Computed properties of Zn3AlPAs2 (P-6m2)

Zn3AlPAs2 was built from Zn3InPAs2 (P-6m2; itself a randomly generated crystal) by replacing In by Al.

Method
r2SCAN: meta-GGA DFT (VASP), gave the structure
PBEsol: plane-wave DFT (VASP), relaxed for itself
PET-OMAD-S: machine-learned potential, relaxed for itself
WC: plane-wave DFT with the Wu-Cohen GGA (GPAW), at the r2SCAN geometry

Computing times, on virtual CPUs of a shared Intel Xeon server
Method | k-points | One run
r2SCAN (VASP) | 12×12×4 | not given
PBEsol (VASP) | 12×12×4 | not given
WC (GPAW) | 12×12×4 | 4.7 min on 2 CPUs
PET-OMAD-S | n/a | under 1 s on 1 CPU
One run is the wall time to compute the 7-atom cell from scratch, at fixed geometry with those k-points, plus any analysis of its bands, orbitals and charges, which differs between methods.

A machine-learned potential finds that this structure, once disturbed, distorts and gains at least 130 meV per atom. The formation energy's elemental references include orthorhombic P. The density of states is a broadened average over interpolated bands, and can be 20% or more from the value at the Fermi level itself.

Structure
data_Zn3AlPAs2
_symmetry_space_group_name_H-M 'P-6m2'
_symmetry_Int_Tables_number 187
_cell_length_a 3.892
_cell_length_b 3.892
_cell_length_c 10.435
_cell_angle_alpha 90
_cell_angle_beta 90
_cell_angle_gamma 120
loop_
_atom_site_label
_atom_site_fract_x
_atom_site_fract_y
_atom_site_fract_z
P1 0.6667 0.3333 0.5
Zn1 0.6667 0.3333 0.2715
Zn2 0.3333 0.6667 0.5
As1 0.3333 0.6667 0.1569
Al1 0 0 0

Properties
Formation energy (eV/atom): r2SCAN gives −0.091, PBEsol gives −0.015, PET-OMAD-S gives −0.033
Volume per atom (Å³): r2SCAN gives 19.55, PBEsol gives 19.34, PET-OMAD-S gives 19.33
Density of states at E_F (states/eV per atom): r2SCAN gives 0.25, PBEsol gives 0.35, WC gives 0.34

It has no band gap in r2SCAN.

Stability
At 0 K, PET-OMAD-S finds it unstable, with imaginary vibration at the zone centre (down to 69i cm⁻¹).